Relaxed surfaces of AgSr2Hg2As3O12 (I41/acd)

Miller indices refer to the conventional cell with roughly a = 13.0 Å, c = 13.0 Å. A slab's termination, or an adsorbate's site, needn't be the most stable one. Unless it was free, the lattice is the bulk crystal's, which may come from another functional.

A (110) slab (8 Ag, 24 As, 16 Hg, 96 O and 16 Sr atoms), relaxed in r2SCAN with the first 80 atoms held:
160
Lattice="11.3559 0 0 -3.8831 10.6714 0 0 0 33.0953" pbc="T T F"
O 1.421 0.378 12.429
Hg 1.868 2.668 12.39
Hg 7.546 2.668 12.39
O 2.315 4.958 12.351
O -0.52 5.714 12.351
Hg -0.073 8.004 12.39
Hg 5.605 8.004 12.39
O 0.373 10.293 12.429
O 8.737 4.436 13.337
O 4.414 6.235 13.337
O 5.483 3.393 13.382
O 7.668 7.278 13.382
Sr 10.451 0.633 13.494
Sr 2.699 10.038 13.494
O -0.107 3.164 13.571
As -0.956 4.645 13.593
As 2.751 6.026 13.593
O 1.902 7.508 13.571
O 8.097 1.395 14.293
O 5.054 9.277 14.293
O 3.02 2.582 14.496
O -1.225 8.09 14.496
Ag 2.839 0 14.715
As 4.707 2.668 14.715
Ag 6.575 5.336 14.715
As -2.912 8.004 14.715
O 5.203 1.052 14.935
O -3.408 9.619 14.935
O -0.557 5.253 15.138
O 2.352 5.418 15.138
As 8.532 1.978 15.837
As 4.619 8.694 15.837
O 10.214 1.687 15.859
Sr 0.964 3.301 15.937
Sr 0.831 7.37 15.937
O 2.936 8.985 15.859
O 5.123 3.644 16.048
O 8.027 7.027 16.048
O 8.16 3.612 16.093
O 4.991 7.06 16.093
Hg 0 0 17.041
Hg 5.678 0 17.041
O 1.999 1.203 17.002
Hg -1.942 5.336 17.041
Hg 3.736 5.336 17.041
O -0.204 9.469 17.002
O 7.677 1.203 17.08
O 5.474 9.469 17.08
O -0.555 3.644 18.033
O 2.482 3.612 17.988
O 2.349 7.027 18.033
O -0.687 7.06 17.988
Sr 6.642 3.301 18.145
Sr 6.509 7.37 18.145
O 4.536 1.687 18.222
As 2.854 1.978 18.244
As -1.059 8.694 18.244
O -2.742 8.985 18.222
O 5.121 5.253 18.943
O 8.03 5.418 18.943
O 10.881 1.052 19.147
O 2.27 9.619 19.147
Ag 8.517 0 19.366
As -0.971 2.668 19.366
Ag 0.897 5.336 19.366
As 2.766 8.004 19.366
O 8.697 2.582 19.586
O 4.453 8.09 19.586
O 2.419 1.395 19.789
O -0.624 9.277 19.789
O 5.571 3.164 20.51
As 4.722 4.645 20.488
As 8.429 6.026 20.488
O 7.58 7.508 20.51
Sr 4.773 0.633 20.588
Sr -2.979 10.038 20.588
O -0.195 3.393 20.699
O 3.059 4.436 20.744
O -1.264 6.235 20.744
O 1.99 7.278 20.699
O 2.548 4.093 7.445
O -0.754 6.578 7.445
Ag 0.897 5.336 7.474
O 7.385 4.159 7.646
Hg 9.077 5.313 7.559
Hg 4.073 5.358 7.559
O 5.765 6.513 7.646
O -0.626 2.057 8.458
O 2.42 8.614 8.458
Hg 10.322 0.087 8.587
Hg 2.828 10.584 8.587
O 7.575 1.735 8.732
O 5.576 8.937 8.732
O 5.102 3.134 8.792
O 8.049 7.537 8.792
Sr 2.656 2.164 8.858
As 6.763 3.25 8.925
As 6.388 7.422 8.925
Sr -0.861 8.508 8.858
O 4.338 0.06 9.616
O -2.543 10.611 9.616
O -1.55 4.283 9.845
O 3.345 6.388 9.845
As -0.734 2.856 10.017
As 2.528 7.815 10.017
O 0.908 3.033 10.364
O 0.887 7.638 10.364
O 7.033 3.932 10.475
O 6.118 6.739 10.475
Ag 8.517 0 10.778
As 4.637 0.688 11.163
O 9.841 1.826 11.157
O 3.794 2.164 11.173
Sr 4.586 4.676 11.209
Sr 8.565 5.995 11.209
O -1.999 8.507 11.173
O 3.31 8.846 11.157
As -2.842 9.984 11.163
O 6.314 0.961 11.423
O 6.837 9.71 11.423
Hg 7.612 2.578 21.543
Hg 5.539 8.094 21.543
Hg 2 2.688 21.66
O 8.01 4.926 21.677
O 5.141 5.745 21.677
Hg -0.206 7.984 21.66
O 6.825 0.075 21.922
O 6.326 10.596 21.922
O 3.998 1.794 22.747
O -2.203 8.877 22.747
O 9.293 2.326 23.075
Sr -1.121 4.781 23.052
Sr 2.916 5.89 23.052
O 3.857 8.346 23.075
As 10.242 0.932 23.254
As 2.909 9.739 23.254
O 0.557 1.428 23.384
O 6.521 2.924 23.424
O 6.63 7.747 23.424
O 1.238 9.243 23.384
O 1.354 3.912 23.469
O 0.441 6.759 23.469
Ag 6.575 5.336 23.65
As 4.854 2.662 23.959
As 8.296 8.01 23.959
O 4.32 4.243 24.134
O 8.83 6.429 24.134
O 9.799 0.336 24.741
As 0.897 2.747 24.658
As 0.898 7.924 24.658
O 3.351 10.335 24.741
Sr 7.769 1.928 25.221
O -0.558 3.279 25.238
O 2.353 7.392 25.238
Sr 5.382 8.743 25.221
Ag 2.839 0 25.317
O 5.191 1.803 25.346
O 7.96 8.868 25.346
O 2.087 2.085 25.569
O -0.292 8.587 25.569

A (110) slab (8 Ag, 24 As, 16 Hg, 96 O and 16 Sr atoms), relaxed in r2SCAN with the first 88 atoms held:
160
Lattice="11.3559 0 0 -3.8831 10.6714 0 0 0 34.0039" pbc="T T F"
O 2.315 4.958 12.312
O -0.52 5.714 12.312
O 1.421 0.378 12.39
Hg 1.868 2.668 12.351
Hg 7.546 2.668 12.351
Hg -0.073 8.004 12.351
Hg 5.605 8.004 12.351
O 0.373 10.293 12.39
O 5.483 3.393 13.344
O 8.737 4.436 13.298
O 4.414 6.235 13.298
O 7.668 7.278 13.344
Sr 10.451 0.633 13.455
O -0.107 3.164 13.533
O 1.902 7.508 13.533
Sr 2.699 10.038 13.455
As -0.956 4.645 13.554
As 2.751 6.026 13.554
O 8.097 1.395 14.254
O 5.054 9.277 14.254
O 3.02 2.582 14.457
O -1.225 8.09 14.457
Ag 2.839 0 14.676
As 4.707 2.668 14.676
Ag 6.575 5.336 14.676
As -2.912 8.004 14.676
O 5.203 1.052 14.896
O -3.408 9.619 14.896
O -0.557 5.253 15.099
O 2.352 5.418 15.099
O 10.214 1.687 15.82
As 8.532 1.978 15.799
As 4.619 8.694 15.799
O 2.936 8.985 15.82
Sr 0.964 3.301 15.898
Sr 0.831 7.37 15.898
O 5.123 3.644 16.009
O 8.027 7.027 16.009
O 8.16 3.612 16.054
O 4.991 7.06 16.054
Hg 0 0 17.002
Hg 5.678 0 17.002
O 1.999 1.203 16.963
O 7.677 1.203 17.041
Hg -1.942 5.336 17.002
Hg 3.736 5.336 17.002
O -0.204 9.469 16.963
O 5.474 9.469 17.041
O 2.482 3.612 17.949
O -0.687 7.06 17.949
O -0.555 3.644 17.994
O 2.349 7.027 17.994
Sr 6.642 3.301 18.106
Sr 6.509 7.37 18.106
O 4.536 1.687 18.184
As 2.854 1.978 18.205
As -1.059 8.694 18.205
O -2.742 8.985 18.184
O 5.121 5.253 18.905
O 8.03 5.418 18.905
O 10.881 1.052 19.108
O 2.27 9.619 19.108
Ag 8.517 0 19.327
As -0.971 2.668 19.327
Ag 0.897 5.336 19.327
As 2.766 8.004 19.327
O 8.697 2.582 19.547
O 4.453 8.09 19.547
O 2.419 1.395 19.75
O -0.624 9.277 19.75
As 4.722 4.645 20.45
As 8.429 6.026 20.45
Sr 4.773 0.633 20.549
O 5.571 3.164 20.471
O 7.58 7.508 20.471
Sr -2.979 10.038 20.549
O -0.195 3.393 20.66
O 3.059 4.436 20.705
O -1.264 6.235 20.705
O 1.99 7.278 20.66
O 7.099 0.378 21.614
O 6.051 10.293 21.614
Hg 1.868 2.668 21.653
Hg 7.546 2.668 21.653
O 7.993 4.958 21.692
O 5.158 5.714 21.692
Hg -0.073 8.004 21.653
Hg 5.605 8.004 21.653
O -0.142 6.56 7.661
O 7.059 2.077 8.217
Ag 7.465 0.041 8.33
O 1.408 4.363 8.26
O 7.269 8.44 8.27
Hg -1.037 4.809 8.37
O 4.022 8.705 8.602
Hg 6.389 10.207 8.579
O 9.95 1.568 8.674
Ag 1.481 6.245 8.713
As 6.763 6.755 8.698
Sr -1.399 8.464 8.666
Sr 2.218 2.256 8.895
O 4.588 3.14 8.942
O 8.467 6.395 8.946
As 6.062 2.562 9.437
O 1.421 8.155 9.54
O -0.054 10.554 9.51
O -2.679 10.593 9.593
O 3.259 6.389 9.796
As 3.118 8.104 9.883
O 9.378 3.832 9.999
As 10.11 2.32 10.202
O 6.214 6.724 10.43
O 0.381 2.494 10.532
O 6.677 3.7 10.539
O 5.96 1.121 10.631
As 4.299 0.552 10.941
O 3.57 2.068 11.13
Sr 4.534 4.811 11.122
O -1.98 8.499 11.129
As -2.889 9.975 11.147
Sr 8.439 5.966 11.317
O 9.263 1.517 11.429
O 3.483 8.799 11.365
O 6.818 9.708 11.409
O 3.585 1.517 22.575
O -2.195 8.799 22.639
O 1.14 9.708 22.595
Sr 2.761 5.966 22.687
O 9.248 2.068 22.874
Sr -1.144 4.811 22.882
O 3.698 8.499 22.874
As 2.789 9.975 22.857
As 9.977 0.552 23.063
O 0.282 1.121 23.373
O 6.059 2.494 23.472
O 0.999 3.7 23.464
O 0.536 6.724 23.574
As 4.432 2.32 23.802
O 3.7 3.832 24.005
As -2.56 8.104 24.121
O 8.937 6.389 24.208
O 2.999 10.593 24.411
O 7.099 8.155 24.464
O 5.624 10.554 24.494
As 0.384 2.562 24.567
Sr 7.896 2.256 25.109
O -1.09 3.14 25.062
O 2.789 6.395 25.058
O 4.272 1.568 25.33
Ag 7.159 6.245 25.291
As 1.085 6.755 25.306
Sr 4.279 8.464 25.338
O -1.656 8.705 25.401
Hg 0.711 10.207 25.425
Hg 4.641 4.809 25.633
Ag 1.787 0.041 25.674
O 7.086 4.363 25.744
O 1.591 8.44 25.734
O 1.381 2.077 25.787
O 5.536 6.56 26.342

A (101) slab (8 Ag, 24 As, 16 Hg, 96 O and 16 Sr atoms), relaxed in r2SCAN with the first 112 atoms held:
160
Lattice="11.3559 0 0 3.7364 10.7236 0 0 0 36.3663" pbc="T T F"
O 4.293 9.76 12.046
O 12.743 6.366 12.144
O 2.619 1.005 12.234
O 4.423 6.389 12.195
O 12.741 9.678 12.189
As 0.956 0.679 12.288
O 10.639 4.491 12.294
As 12.327 4.724 12.328
Ag 8.517 10.086 12.328
Sr 8.583 6.099 12.387
O 10.101 8.033 13.138
O 7.065 8.088 13.132
O 9.041 1.601 13.177
O 4.361 3.724 13.222
Sr 6.715 2.652 13.485
As 4.795 5.354 13.485
Sr 2.905 8.014 13.485
As 12.342 10.716 13.485
O 6.478 5.228 13.748
O 6.942 0.11 13.794
O 0.52 1.225 13.833
O 1.467 4.111 13.839
Sr 2.846 2.022 14.584
Ag 10.458 3.397 14.642
As 6.649 8.759 14.642
O 9.618 5.979 14.737
As 10.473 7.442 14.683
O 7.424 10.276 14.677
O 3.941 6.046 14.776
O 4.961 8.906 14.826
O 13.19 9.998 14.781
O 12.156 7.278 14.924
O 5.2 2.336 15.642
O 8.094 3.063 15.665
Hg 0.073 0.052 15.8
Hg 5.751 0.052 15.8
Hg 1.942 5.414 15.8
Hg 7.62 5.414 15.8
O 7.145 7.765 15.935
O 10.039 8.492 15.957
O 3.083 3.55 16.675
O 2.049 0.83 16.818
O 10.278 1.922 16.773
O 11.298 4.782 16.824
O 7.815 0.552 16.922
As 4.766 3.386 16.916
O 5.621 4.849 16.862
As 8.59 2.069 16.957
Ag 4.781 7.431 16.957
Sr 12.393 8.806 17.015
O 2.416 6.717 17.76
O 3.363 9.603 17.766
O 8.297 10.718 17.805
O 8.761 5.6 17.851
As 2.897 0.112 18.114
Sr 12.334 2.814 18.114
As 10.444 5.474 18.114
Sr 8.524 8.175 18.114
O 10.878 7.104 18.377
O 6.198 9.226 18.422
O 8.174 2.74 18.467
O 5.138 2.795 18.461
Sr 6.656 4.729 19.212
Ag 6.722 0.742 19.271
As 2.912 6.104 19.271
O 4.6 6.337 19.305
As 14.283 10.149 19.311
O 2.498 1.15 19.41
O 10.816 4.439 19.404
O 12.62 9.823 19.365
O 2.496 4.462 19.455
O 10.946 1.068 19.553
O 7.727 6.849 20.27
O 9.366 9.343 20.293
Hg 3.883 2.759 20.428
Hg 9.561 2.759 20.428
Hg 5.751 8.121 20.428
Hg 11.429 8.121 20.428
O 13.493 6.899 20.563
O 3.776 9.393 20.586
O 8.176 4.45 21.303
O 5.27 1.057 21.401
O 5.268 4.369 21.446
O 8.306 1.079 21.452
As 8.575 6.093 21.544
O 10.238 6.419 21.491
Sr 1.11 0.789 21.643
Ag 12.4 4.776 21.585
O 6.903 9.905 21.551
As 8.59 10.138 21.585
O 2.628 2.723 22.395
O 10.948 2.779 22.389
O 5.305 7.015 22.433
O 11.98 9.138 22.479
As 8.679 0.044 22.742
Sr 6.788 2.705 22.742
As 4.869 5.406 22.742
Sr 2.979 8.066 22.742
O 14.097 10.642 23.005
O 3.206 5.524 23.051
O 8.14 6.639 23.089
O 9.086 9.525 23.095
Sr 10.466 7.436 23.841
As 3.001 2.132 23.94
As 10.532 3.449 23.899
O 11.307 4.966 23.933
Ag 6.722 8.811 23.899
O 2.146 0.669 23.993
O 7.824 0.736 24.032
O 5.717 4.688 24.038
O 8.844 3.596 24.083
O 4.683 1.968 24.181
Ag 6.624 2.651 8.454
O 5.698 0.709 8.573
O 7.474 4.625 8.55
O 8.167 0.536 9.375
O 5.018 5.166 9.398
As 6.571 0.102 9.871
As 6.661 5.201 9.899
O 10.204 9.108 10.037
O 7.037 6.856 10.322
Hg 9.716 1.04 10.507
Hg 3.495 4.491 10.472
O 11.534 1.59 11.09
O 1.709 3.857 11.07
Hg 11.506 7.923 11.203
Hg 5.669 8.265 11.212
O 6.12 0.829 11.32
O 7.072 4.319 11.264
Hg 0.185 0.133 25.032
Hg 5.856 0.055 24.961
Hg 7.894 5.374 25.033
Hg 1.992 5.537 24.995
O 11.128 2.455 25.122
O 12.842 7.915 25.051
O 2.614 3.211 25.21
O 4.76 8.298 25.154
O 9.767 6.343 26.097
Sr 4.896 3.503 26.154
O 7.761 10.246 26.195
O 4.217 5.782 26.319
O 10.822 9.252 26.286
O 13.549 10.325 26.335
O 6.827 6.847 26.406
As 5.151 7.216 26.396
As 12.5 8.953 26.368
Sr 12.34 2.896 27.098
O 12.265 5.402 27.075
O 1.53 0.427 27.332
As 10.545 5.569 27.447
As 3.261 0.324 27.529
O 3.714 1.95 27.622
Sr 8.731 8.252 27.616
O 10.148 3.964 27.668
O 4.76 7.818 27.93
O 12.899 8.407 27.917
Ag 2.663 6.417 28.085
Sr 3.572 9.748 28.344
O 10.219 6.619 28.695
O 7.36 10.051 28.812

A (001) slab (8 Ag, 24 As, 16 Hg, 96 O and 16 Sr atoms), relaxed in r2SCAN with the first 72 atoms held:
160
Lattice="13.1549 0 0 0 13.1549 0 0 0 29.4663" pbc="T T F"
O 12.367 2.191 11.996
O 0.787 4.386 11.996
O 7.365 8.769 11.996
O 5.79 10.964 11.996
Hg 0 0 12.585
Hg 6.577 0 12.585
As 3.289 1.587 12.585
Sr 9.866 1.727 12.585
Sr 3.289 4.85 12.585
As 9.866 4.991 12.585
Hg 0 6.577 12.585
Hg 6.577 6.577 12.585
As 3.289 8.164 12.585
Sr 9.866 8.305 12.585
Sr 3.289 11.428 12.585
As 9.866 11.568 12.585
O 7.365 2.191 13.175
O 5.79 4.386 13.175
O 12.367 8.769 13.175
O 0.787 10.964 13.175
O 4.397 0.51 13.312
O 8.758 6.068 13.312
O 2.181 7.087 13.312
O 10.974 12.645 13.312
O 2.591 2.646 13.71
O 10.564 3.931 13.71
O 3.986 9.224 13.71
O 9.169 10.509 13.71
Ag 0 3.289 14.214
As 6.577 3.289 14.214
As 0 9.866 14.214
Ag 6.577 9.866 14.214
O 0.642 0.697 14.717
O 12.512 5.88 14.717
O 5.935 7.275 14.717
O 7.22 12.457 14.717
O 9.356 1.108 15.115
O 3.799 5.47 15.115
O 10.376 7.685 15.115
O 2.779 12.047 15.115
O 5.48 2.501 15.253
O 7.675 4.076 15.253
O 1.098 9.079 15.253
O 12.057 10.654 15.253
As 1.702 0 15.842
Sr 5.016 0 15.842
As 8.279 0 15.842
Sr 11.593 0 15.842
Hg 3.289 3.289 15.842
Hg 9.866 3.289 15.842
Sr 1.562 6.577 15.842
As 4.876 6.577 15.842
Sr 8.139 6.577 15.842
As 11.453 6.577 15.842
Hg 3.289 9.866 15.842
Hg 9.866 9.866 15.842
O 12.057 2.501 16.432
O 1.098 4.076 16.432
O 7.675 9.079 16.432
O 5.48 10.654 16.432
O 2.779 1.108 16.569
O 10.376 5.47 16.569
O 3.799 7.685 16.569
O 9.356 12.047 16.569
O 7.22 0.697 16.967
O 5.935 5.88 16.967
O 12.512 7.275 16.967
O 0.642 12.457 16.967
As 0 3.289 17.471
Ag 6.577 3.289 17.471
Ag 0 9.866 17.471
As 6.577 9.866 17.471
O 7.197 7.654 7.882
O 5.958 12.078 7.882
Ag 0 3.289 8.008
O 12.591 0.621 8.14
O 0.564 5.956 8.14
O 2.495 8.024 8.432
O 10.66 11.708 8.432
O 4.061 0.984 8.457
O 9.094 5.593 8.457
As 8.18 6.973 8.999
As 4.975 12.759 8.999
Hg 5.419 2.549 9.099
Hg 7.736 4.028 9.099
As 1.506 6.797 9.249
Hg 3.137 9.839 9.21
Hg 10.018 9.893 9.21
As 11.649 12.935 9.249
Sr 1.683 0.437 9.36
Sr 11.472 6.14 9.36
Sr 4.881 7.005 9.354
Sr 8.274 12.727 9.354
O 9.525 7.898 9.649
O 3.63 11.835 9.649
O 1.145 2.611 9.943
O 12.01 3.967 9.943
O 10.453 0.686 9.996
O 2.702 5.892 9.996
O 5.392 9.185 9.983
O 7.763 10.548 9.983
O 5.984 0.278 10.21
O 7.171 6.3 10.21
O 0.321 7.522 10.277
O 12.834 12.21 10.277
As 0 3.289 10.98
Ag 0 9.866 11.021
As 6.577 9.866 10.969
Ag 6.577 3.289 11.321
O 4.041 2.585 11.434
O 9.114 3.993 11.434
O 2.563 9.184 11.441
O 10.592 10.548 11.441
O 2.213 0.487 11.813
O 10.942 6.091 11.813
O 4.425 7.094 11.858
O 8.73 12.638 11.858
O 9.368 2.379 18.048
O 3.787 4.198 18.048
O 10.263 8.975 18.14
O 2.892 10.758 18.14
O 11.201 0.158 18.387
O 1.954 6.42 18.387
O 8.342 6.891 18.443
O 4.813 12.842 18.443
O 0.869 2.203 18.452
O 12.286 4.375 18.452
O 5.69 8.826 18.476
O 7.465 10.907 18.476
Hg 0.333 0.135 19.13
As 10.1 1.255 19.123
As 3.055 5.322 19.123
Hg 12.822 6.443 19.13
O 6.12 2.09 19.234
O 7.035 4.488 19.234
Hg 6.265 6.647 19.178
As 9.496 7.904 19.229
As 3.659 11.829 19.229
Hg 6.89 13.085 19.178
O 0.339 8.597 19.292
O 12.816 11.136 19.292
Sr 3.039 8.7 19.569
Sr 10.116 11.032 19.569
Sr 3.366 2.259 19.695
Sr 9.788 4.319 19.695
O 8.961 0.116 19.776
O 4.194 6.461 19.776
O 10.585 6.759 19.869
O 2.57 12.973 19.869
O 10.86 2.157 20.28
O 2.295 4.421 20.28
O 8.709 8.89 20.363
O 4.446 10.842 20.363
As 6.577 3.289 20.457
As 0 9.866 20.482
Ag 6.577 9.866 20.495
O 8.031 3.064 21.2
O 5.124 3.513 21.2
O 11.677 9.753 21.208
O 1.478 9.979 21.208

A (100) slab (8 Ag, 24 As, 16 Hg, 96 O and 16 Sr atoms), relaxed in r2SCAN with the first 64 atoms held:
160
Lattice="13.0277 0 0 0 13.1549 0 0 0 28.4146" pbc="T T F"
O 10.896 0.697 11.933
O 4.382 5.88 11.933
O 2.132 7.275 11.933
O 8.646 12.457 11.933
Hg 0 0 12.576
Hg 6.514 0 12.576
As 1.628 3.289 12.576
Ag 4.885 3.289 12.576
As 8.142 3.289 12.576
Ag 11.399 3.289 12.576
Hg 0 6.577 12.576
Hg 6.514 6.577 12.576
Ag 1.628 9.866 12.576
As 4.885 9.866 12.576
Ag 8.142 9.866 12.576
As 11.399 9.866 12.576
O 4.382 0.697 13.218
O 10.896 5.88 13.218
O 8.646 7.275 13.218
O 2.132 12.457 13.218
O 0.59 2.191 13.363
O 7.104 4.386 13.363
O 12.438 8.769 13.363
O 5.924 10.964 13.363
O 9.181 2.501 13.673
O 2.667 4.076 13.673
O 3.847 9.079 13.673
O 10.361 10.654 13.673
Sr 9.771 0 14.137
Sr 3.257 6.577 14.137
As 3.257 0 14.277
As 9.771 6.577 14.277
O 7.241 0.51 14.756
O 0.727 6.068 14.756
O 5.787 7.087 14.756
O 12.301 12.645 14.756
O 5.389 2.646 15.167
O 11.903 3.931 15.167
O 7.639 9.224 15.167
O 1.125 10.509 15.167
O 2.53 1.108 15.354
O 9.044 5.47 15.354
O 10.498 7.685 15.354
O 3.984 12.047 15.354
As 6.514 1.587 15.864
Sr 0 1.727 15.864
Hg 3.257 3.289 15.864
Hg 9.771 3.289 15.864
Sr 6.514 4.85 15.864
As 0 4.991 15.864
As 6.514 8.164 15.864
Sr 0 8.305 15.864
Hg 3.257 9.866 15.864
Hg 9.771 9.866 15.864
Sr 6.514 11.428 15.864
As 0 11.568 15.864
O 10.498 1.108 16.374
O 3.984 5.47 16.374
O 2.53 7.685 16.374
O 9.044 12.047 16.374
O 7.639 2.646 16.562
O 1.125 3.931 16.562
O 5.389 9.224 16.562
O 11.903 10.509 16.562
As 3.257 0 7.667
As 9.771 6.577 7.667
O 12.734 0.671 7.949
O 6.22 5.906 7.949
O 0.294 7.249 7.949
O 6.807 12.484 7.949
O 1.397 2.823 8.631
O 7.911 3.754 8.631
O 11.63 9.401 8.631
O 5.116 10.331 8.631
O 4.067 1.052 8.714
O 10.581 5.525 8.714
O 8.961 7.63 8.714
O 2.447 12.103 8.714
As 0.194 1.705 9.144
As 6.708 4.872 9.144
As 12.834 8.283 9.144
As 6.32 11.45 9.144
Sr 6.688 1.504 9.236
Sr 0.174 5.073 9.236
Sr 6.34 8.082 9.236
Sr 12.854 11.651 9.236
Hg 9.9 3.167 9.405
Hg 3.386 3.411 9.405
Hg 3.127 9.744 9.405
Hg 9.641 9.988 9.405
O 12.025 2.844 9.659
O 5.511 3.734 9.659
O 1.003 9.421 9.659
O 7.516 10.311 9.659
O 9.008 1.109 9.856
O 2.494 5.468 9.856
O 4.02 7.687 9.856
O 10.534 12.046 9.856
O 0.74 0.671 10.403
O 7.253 5.906 10.403
O 12.288 7.249 10.403
O 5.774 12.484 10.403
As 9.771 0 10.862
As 3.257 6.577 10.862
Sr 3.257 0 11.021
Sr 9.771 6.577 11.021
O 2.705 2.499 11.519
O 9.218 4.079 11.519
O 10.323 9.076 11.519
O 3.809 10.656 11.519
O 7.085 2.206 11.782
O 0.571 4.371 11.782
O 5.943 8.784 11.782
O 12.457 10.948 11.782
O 5.754 0.558 16.954
O 12.268 6.019 16.954
O 7.274 7.136 16.954
O 0.76 12.597 16.954
As 9.771 0 17.447
As 3.257 6.577 17.447
Sr 3.257 0 17.86
Sr 9.771 6.577 17.86
O 12.424 2.382 18.2
O 5.91 4.195 18.2
O 0.603 8.96 18.2
O 7.117 10.773 18.2
O 3.644 2.653 18.32
O 10.158 3.925 18.32
O 9.384 9.23 18.32
O 2.87 10.502 18.32
O 8.659 0.703 18.547
O 2.145 5.874 18.547
O 4.369 7.281 18.547
O 10.883 12.452 18.547
Ag 1.477 2.856 18.731
Ag 7.991 3.721 18.731
Ag 11.55 9.434 18.731
Ag 5.037 10.299 18.731
Hg 6.621 0.107 19.161
Hg 0.107 6.47 19.161
Hg 6.406 6.685 19.161
Hg 12.92 13.048 19.161
As 11.41 3.227 19.303
As 4.897 3.35 19.303
As 1.617 9.805 19.303
As 8.131 9.928 19.303
O 1.633 0.923 19.494
O 8.146 5.654 19.494
O 11.395 7.501 19.494
O 4.881 12.232 19.494
O 5.913 2.23 20.021
O 12.427 4.347 20.021
O 7.114 8.807 20.021
O 0.6 10.925 20.021
O 10.734 2.123 20.363
O 4.221 4.454 20.363
O 2.293 8.701 20.363
O 8.807 11.032 20.363
Sr 9.771 0 20.672
Sr 3.257 6.577 20.672
